Relaxed structures: V2Pd

The V and Pd atoms of V2Pd were arranged in different patterns on the sites that they share. All patterns used one cell of 6 atoms, and the atoms and the lattice relaxed.

V2Pd (Fmmm), relaxed in BEEF-vdW (VASP):
{"group": "Fmmm", "cell": {"a": 3.284, "b": 4.182, "c": 12.368}, "sites": [["Pd", "4a", 0, 0, 0], ["V", "8i", 0, 0, 0.3284]]}

V2Pd (Cmmm), relaxed in PBEsol (VASP):
{"group": "Cmmm", "cell": {"a": 4.309, "b": 12.93, "c": 2.906}, "sites": [["Pd", "4j", 0, 0.1789, 0.5], ["V", "2a", 0, 0, 0], ["V", "2c", 0, 0.5, 0.5], ["V", "4i", 0, 0.3546, 0]]}

V2Pd (Cmmm), relaxed in BEEF-vdW (VASP):
{"group": "Cmmm", "cell": {"a": 4.38, "b": 13.162, "c": 2.956}, "sites": [["Pd", "4j", 0, 0.1785, 0.5], ["V", "2a", 0, 0, 0], ["V", "2c", 0, 0.5, 0.5], ["V", "4i", 0, 0.3553, 0]]}

V2Pd (Cmcm), relaxed in PBEsol (VASP):
{"group": "Cmcm", "cell": {"a": 4.259, "b": 12.456, "c": 3.035}, "sites": [["Pd", "4c", 0, 0.0913, 0.75], ["V", "4c", 0, 0.2578, 0.25], ["V", "4c", 0, 0.4229, 0.75]]}

V2Pd (Cmcm), relaxed in BEEF-vdW (VASP):
{"group": "Cmcm", "cell": {"a": 4.341, "b": 12.69, "c": 3.068}, "sites": [["Pd", "4c", 0, 0.0916, 0.75], ["V", "4c", 0, 0.2578, 0.25], ["V", "4c", 0, 0.4222, 0.75]]}
